Relaxed surfaces of DyCrO4 (I41/amd)

Miller indices refer to the conventional cell with roughly a = 7.1 Å, c = 6.3 Å. A slab's termination, or an adsorbate's site, needn't be the most stable one. Unless it was free, the lattice is the bulk crystal's, which may come from another functional.

A (100) slab with OH added as an adsorbate (6 Cr, 6 Dy, 1 H and 25 O atoms, net moment 5 μB), relaxed in r2SCAN with the first 22 atoms held:
38
Lattice="6.2288 0 0 0 7.1045 0 0 0 25.043" pbc="T T F"
O 0.361 1.818 6.445
O 5.868 5.287 6.445
O 4.334 0.478 7.631
Cr 5.46 1.761 7.624
O 4.324 3.053 7.568
O 1.904 4.051 7.568
Cr 0.769 5.344 7.624
O 1.895 6.626 7.631
Dy 2.309 1.796 7.835
Dy 3.919 5.309 7.835
O 0.245 1.76 8.993
O 5.984 5.345 8.993
O 2.751 1.779 9.97
O 3.477 5.325 9.97
O 4.972 0.467 11.25
O 1.257 6.637 11.25
Dy 0.757 1.776 11.271
Cr 3.893 1.776 11.271
O 4.972 3.085 11.293
O 1.257 4.02 11.293
Cr 2.335 5.328 11.271
Dy 5.472 5.328 11.271
O 2.782 1.799 12.579
O 3.447 5.309 12.584
O 0.346 2.067 13.533
O 5.87 4.986 13.524
O 4.55 0.497 14.344
O 1.625 6.6 14.284
Cr 0.73 5.295 14.746
Dy 2.385 1.666 14.807
Cr 5.507 1.789 14.79
Dy 3.865 5.433 14.813
O 4.35 3.008 15.082
O 1.9 4.105 15.057
O 0.33 1.57 16.018
O 5.95 5.544 15.996
O 3.099 0.008 16.295
H 2.496 6.918 17.02

A (100) slab with OH added as an adsorbate (6 Cr, 6 Dy, 1 H and 25 O atoms, net moment 5 μB), relaxed in r2SCAN with the first 22 atoms held:
38
Lattice="6.2288 0 0 0 7.1045 0 0 0 25.043" pbc="T T F"
O 0.361 1.818 6.445
O 5.868 5.287 6.445
O 4.334 0.478 7.631
Cr 5.46 1.761 7.624
O 4.324 3.053 7.568
O 1.904 4.051 7.568
Cr 0.769 5.344 7.624
O 1.895 6.626 7.631
Dy 2.309 1.796 7.835
Dy 3.919 5.309 7.835
O 0.245 1.76 8.993
O 5.984 5.345 8.993
O 2.751 1.779 9.97
O 3.477 5.325 9.97
O 4.972 0.467 11.25
O 1.257 6.637 11.25
Dy 0.757 1.776 11.271
Cr 3.893 1.776 11.271
O 4.972 3.085 11.293
O 1.257 4.02 11.293
Cr 2.335 5.328 11.271
Dy 5.472 5.328 11.271
O 2.786 1.78 12.58
O 3.444 5.321 12.584
O 0.344 1.477 13.529
O 5.872 5.675 13.519
O 1.623 4.057 14.291
O 4.551 3.05 14.352
Cr 0.729 5.364 14.746
Cr 5.508 1.756 14.79
Dy 2.386 1.884 14.811
Dy 3.865 5.221 14.815
O 4.349 0.54 15.082
O 1.903 6.553 15.058
O 0.332 1.973 16.018
O 5.945 5.119 15.995
O 3.099 3.542 16.298
H 2.495 3.742 17.02

A (100) slab with OH added as an adsorbate (6 Cr, 6 Dy, 1 H and 25 O atoms, net moment 5 μB), relaxed in r2SCAN with the first 22 atoms held:
38
Lattice="6.2288 0 0 0 7.1045 0 0 0 25.043" pbc="T T F"
O 0.361 1.818 6.445
O 5.868 5.287 6.445
O 4.334 0.478 7.631
Cr 5.46 1.761 7.624
O 4.324 3.053 7.568
O 1.904 4.051 7.568
Cr 0.769 5.344 7.624
O 1.895 6.626 7.631
Dy 2.309 1.796 7.835
Dy 3.919 5.309 7.835
O 0.245 1.76 8.993
O 5.984 5.345 8.993
O 2.751 1.779 9.97
O 3.477 5.325 9.97
O 4.972 0.467 11.25
O 1.257 6.637 11.25
Dy 0.757 1.776 11.271
Cr 3.893 1.776 11.271
O 4.972 3.085 11.293
O 1.257 4.02 11.293
Cr 2.335 5.328 11.271
Dy 5.472 5.328 11.271
O 2.75 1.78 12.571
O 3.416 5.298 12.569
O 0.247 1.774 13.529
O 5.952 5.388 13.548
Dy 2.342 1.795 14.704
O 1.805 4.034 14.696
O 1.841 6.654 14.734
O 4.36 3.083 14.837
Cr 0.811 5.354 14.804
Cr 5.478 1.809 14.901
O 4.34 0.532 14.993
Dy 3.925 5.361 14.952
O 0.392 1.787 16.068
O 6.088 5.342 16.089
O 3.214 5.228 16.87
H 3.425 5.208 17.8

A (100) slab (6 Cr, 6 Dy and 24 O atoms, net moment 6 μB), relaxed in r2SCAN with the first 22 atoms held:
36
Lattice="6.2288 0 0 0 7.1045 0 0 0 25.043" pbc="T T F"
O 0.361 1.818 6.445
O 5.868 5.287 6.445
O 4.334 0.478 7.631
Cr 5.46 1.761 7.624
O 4.324 3.053 7.568
O 1.904 4.051 7.568
Cr 0.769 5.344 7.624
O 1.895 6.626 7.631
Dy 2.309 1.796 7.835
Dy 3.919 5.309 7.835
O 0.245 1.76 8.993
O 5.984 5.345 8.993
O 2.751 1.779 9.97
O 3.477 5.325 9.97
O 4.972 0.467 11.25
O 1.257 6.637 11.25
Dy 0.757 1.776 11.271
Cr 3.893 1.776 11.271
O 4.972 3.085 11.293
O 1.257 4.02 11.293
Cr 2.335 5.328 11.271
Dy 5.472 5.328 11.271
O 2.751 1.773 12.573
O 3.477 5.331 12.573
O 0.244 1.792 13.551
O 5.984 5.311 13.55
Dy 2.308 1.756 14.709
Dy 3.918 5.347 14.709
Cr 5.459 1.79 14.92
O 4.334 3.073 14.913
O 1.894 4.03 14.913
Cr 0.768 5.312 14.919
O 4.324 0.497 14.974
O 1.903 6.605 14.975
O 0.36 1.733 16.098
O 5.868 5.369 16.098

A (100) slab (6 Cr, 6 Dy and 24 O atoms, net moment 6 μB), relaxed in HSE06+D4 with the first 22 atoms held:
36
Lattice="6.2288 0 0 0 7.1045 0 0 0 25.043" pbc="T T F"
O 0.361 1.818 6.445
O 5.868 5.287 6.445
O 4.334 0.478 7.631
Cr 5.46 1.761 7.624
O 4.324 3.053 7.568
O 1.904 4.051 7.568
Cr 0.769 5.344 7.624
O 1.895 6.626 7.631
Dy 2.309 1.796 7.835
Dy 3.919 5.309 7.835
O 0.245 1.76 8.993
O 5.984 5.345 8.993
O 2.751 1.779 9.97
O 3.477 5.325 9.97
O 4.972 0.467 11.25
O 1.257 6.637 11.25
Dy 0.757 1.776 11.271
Cr 3.893 1.776 11.271
O 4.972 3.085 11.293
O 1.257 4.02 11.293
Cr 2.335 5.328 11.271
Dy 5.472 5.328 11.271
O 2.805 1.821 12.543
O 3.424 5.284 12.543
O 0.281 1.78 13.515
O 5.947 5.325 13.515
Dy 2.293 1.746 14.701
Dy 3.936 5.359 14.701
O 4.334 3.069 14.845
O 1.895 4.036 14.845
O 4.314 0.512 14.914
Cr 5.455 1.799 14.875
Cr 0.774 5.305 14.875
O 1.915 6.593 14.914
O 0.361 1.734 16.035
O 5.868 5.371 16.035

A (100) slab with OH added as an adsorbate (6 Cr, 6 Dy, 1 H and 25 O atoms, net moment 5 μB), relaxed in HSE06+D4 with the first 22 atoms held:
38
Lattice="6.2288 0 0 0 7.1045 0 0 0 25.043" pbc="T T F"
O 0.361 1.818 6.445
O 5.868 5.287 6.445
O 4.334 0.478 7.631
Cr 5.46 1.761 7.624
O 4.324 3.053 7.568
O 1.904 4.051 7.568
Cr 0.769 5.344 7.624
O 1.895 6.626 7.631
Dy 2.309 1.796 7.835
Dy 3.919 5.309 7.835
O 0.245 1.76 8.993
O 5.984 5.345 8.993
O 2.751 1.779 9.97
O 3.477 5.325 9.97
O 4.972 0.467 11.25
O 1.257 6.637 11.25
Dy 0.757 1.776 11.271
Cr 3.893 1.776 11.271
O 4.972 3.085 11.293
O 1.257 4.02 11.293
Cr 2.335 5.328 11.271
Dy 5.472 5.328 11.271
O 2.831 1.818 12.554
O 3.4 5.298 12.572
O 0.384 1.551 13.502
O 5.862 5.712 13.519
O 1.552 4.068 14.235
O 4.518 3.072 14.36
Cr 0.719 5.362 14.698
Cr 5.505 1.77 14.777
Dy 2.379 1.899 14.805
Dy 3.872 5.234 14.823
O 1.867 6.518 14.985
O 4.297 0.547 15.06
O 0.372 1.897 15.987
O 6.007 5.1 15.961
O 3.02 3.664 16.269
H 2.406 3.845 16.984

A (100) slab with CO added as an adsorbate (1 C, 6 Cr, 6 Dy and 25 O atoms, net moment 6 μB), relaxed in r2SCAN+U with the first 12 atoms held:
38
Lattice="6.2317 0 0 0 7.1056 0 0 0 25.0442" pbc="T T F"
O 0.371 1.736 6.465
O 5.839 5.323 6.473
O 4.306 0.506 7.544
Cr 5.463 1.798 7.644
O 1.9 4.049 7.58
Cr 0.767 5.34 7.63
O 4.319 3.072 7.701
O 1.901 6.621 7.68
Dy 2.305 1.783 7.821
Dy 3.93 5.353 7.828
O 0.264 1.786 9.024
O 5.952 5.348 9.01
O 2.776 1.798 9.985
O 3.453 5.265 9.987
O 4.954 3.066 11.247
O 4.969 0.452 11.293
Dy 0.758 1.756 11.273
Cr 3.897 1.754 11.273
O 1.265 4.002 11.265
Cr 2.334 5.312 11.28
Dy 5.471 5.308 11.267
O 1.257 6.617 11.292
O 2.779 1.69 12.564
O 3.445 5.372 12.572
O 0.262 1.82 13.528
O 5.959 5.32 13.534
Dy 2.345 1.778 14.723
Dy 3.952 5.361 14.754
Cr 5.498 1.811 14.922
O 4.326 3.076 14.891
O 1.914 4.039 14.921
Cr 0.796 5.331 14.883
O 1.903 6.625 14.851
O 4.336 0.514 15.034
O 0.407 1.742 16.103
O 5.915 5.324 16.087
C 3.497 5.409 17.443
O 3.486 5.471 18.564

A (100) slab with CO added as an adsorbate (1 C, 6 Cr, 6 Dy and 25 O atoms, net moment 6 μB), relaxed in r2SCAN+U with the first 12 atoms held:
38
Lattice="6.2317 0 0 0 7.1056 0 0 0 25.0442" pbc="T T F"
O 0.371 1.736 6.465
O 5.839 5.323 6.473
O 4.306 0.506 7.544
Cr 5.463 1.798 7.644
O 1.9 4.049 7.58
Cr 0.767 5.34 7.63
O 4.319 3.072 7.701
O 1.901 6.621 7.68
Dy 2.305 1.783 7.821
Dy 3.93 5.353 7.828
O 0.264 1.786 9.024
O 5.952 5.348 9.01
O 2.776 1.805 9.987
O 3.45 5.26 9.987
O 4.957 3.062 11.247
O 4.966 0.453 11.299
Dy 0.755 1.755 11.274
Cr 3.894 1.754 11.274
O 1.26 4.005 11.261
Cr 2.333 5.311 11.279
Dy 5.471 5.309 11.265
O 1.257 6.616 11.295
O 2.777 1.691 12.563
O 3.444 5.371 12.567
O 0.263 1.819 13.533
O 5.95 5.319 13.53
Dy 2.334 1.774 14.724
Dy 3.95 5.353 14.751
O 1.907 6.618 14.835
Cr 5.491 1.801 14.923
O 4.327 3.07 14.893
O 1.908 4.033 14.911
Cr 0.792 5.327 14.878
O 4.327 0.508 15.036
O 0.404 1.733 16.103
O 5.916 5.323 16.086
C 3.409 5.4 17.417
O 3.308 5.445 18.534

A (100) slab with H2O added as an adsorbate (6 Cr, 6 Dy, 2 H and 25 O atoms, net moment 6 μB), relaxed in r2SCAN+U with the first 12 atoms held:
39
Lattice="6.2317 0 0 0 7.1056 0 0 0 25.0442" pbc="T T F"
O 0.371 1.736 6.465
O 5.839 5.323 6.473
O 4.306 0.506 7.544
Cr 5.463 1.798 7.644
O 1.9 4.049 7.58
Cr 0.767 5.34 7.63
O 4.319 3.072 7.701
O 1.901 6.621 7.68
Dy 2.305 1.783 7.821
Dy 3.93 5.353 7.828
O 0.264 1.786 9.024
O 5.952 5.348 9.01
O 2.775 1.811 9.989
O 3.449 5.255 9.983
O 4.966 0.455 11.298
Dy 0.749 1.756 11.275
Cr 3.884 1.754 11.283
O 4.954 3.061 11.263
O 1.259 4.003 11.262
Cr 2.321 5.315 11.265
Dy 5.463 5.311 11.268
O 1.251 6.617 11.273
O 2.78 1.665 12.568
O 3.441 5.388 12.553
O 0.282 1.803 13.534
O 5.948 5.316 13.537
Dy 3.906 5.34 14.701
Dy 2.305 1.762 14.782
O 4.309 3.072 14.79
Cr 5.44 1.79 14.87
O 1.87 4.032 14.911
Cr 0.742 5.312 14.926
O 4.305 0.486 14.953
O 1.879 6.598 14.976
O 0.269 1.729 16.13
O 5.804 5.337 16.084
O 2.68 1.816 17.187
H 1.766 1.633 17.454
H 3.247 1.145 17.577

A (100) slab with H2O added as an adsorbate (6 Cr, 6 Dy, 2 H and 25 O atoms, net moment 6 μB), relaxed in r2SCAN+U with the first 12 atoms held:
39
Lattice="6.2317 0 0 0 7.1056 0 0 0 25.0442" pbc="T T F"
O 0.371 1.736 6.465
O 5.839 5.323 6.473
O 4.306 0.506 7.544
Cr 5.463 1.798 7.644
O 1.9 4.049 7.58
Cr 0.767 5.34 7.63
O 4.319 3.072 7.701
O 1.901 6.621 7.68
Dy 2.305 1.783 7.821
Dy 3.93 5.353 7.828
O 0.264 1.786 9.024
O 5.952 5.348 9.01
O 2.777 1.8 9.984
O 3.45 5.255 9.988
O 4.961 3.06 11.243
O 4.968 0.45 11.3
Dy 0.757 1.752 11.277
Cr 3.898 1.753 11.269
O 1.259 4.004 11.255
Cr 2.338 5.306 11.283
Dy 5.474 5.305 11.267
O 1.262 6.611 11.307
O 2.78 1.698 12.557
O 3.442 5.355 12.569
O 0.276 1.84 13.534
O 5.947 5.343 13.535
Dy 2.324 1.798 14.712
Dy 3.934 5.375 14.783
O 1.912 6.638 14.76
Cr 5.487 1.821 14.922
O 4.339 3.087 14.875
Cr 0.793 5.355 14.869
O 4.341 0.528 15.028
O 1.923 4.056 14.976
O 0.415 1.755 16.092
O 5.96 5.311 16.124
O 3.537 5.371 17.181
H 4.444 5.199 17.475
H 2.963 4.697 17.558

A (100) slab (6 Cr, 6 Dy and 24 O atoms, net moment 6 μB), relaxed in r2SCAN+U with the first 12 atoms held:
36
Lattice="6.2317 0 0 0 7.1056 0 0 0 25.0442" pbc="T T F"
O 0.371 1.736 6.465
O 5.839 5.323 6.473
O 4.306 0.506 7.544
Cr 5.463 1.798 7.644
O 1.9 4.049 7.58
Cr 0.767 5.34 7.63
O 4.319 3.072 7.701
O 1.901 6.621 7.68
Dy 2.305 1.783 7.821
Dy 3.93 5.353 7.828
O 0.264 1.786 9.024
O 5.952 5.348 9.01
O 2.775 1.807 9.987
O 3.452 5.259 9.985
O 4.964 0.456 11.299
Dy 0.751 1.756 11.276
Cr 3.89 1.757 11.277
O 4.955 3.064 11.251
O 1.261 4.004 11.259
Cr 2.329 5.312 11.272
Dy 5.47 5.311 11.268
O 1.257 6.618 11.288
O 2.773 1.689 12.565
O 3.451 5.372 12.561
O 0.267 1.822 13.528
O 5.957 5.325 13.533
Dy 2.313 1.781 14.73
Dy 3.935 5.359 14.715
Cr 5.469 1.808 14.908
O 4.314 3.077 14.852
Cr 0.771 5.336 14.909
O 1.897 6.619 14.862
O 4.311 0.511 15.011
O 1.905 4.048 14.961
O 0.377 1.735 16.086
O 5.849 5.326 16.071
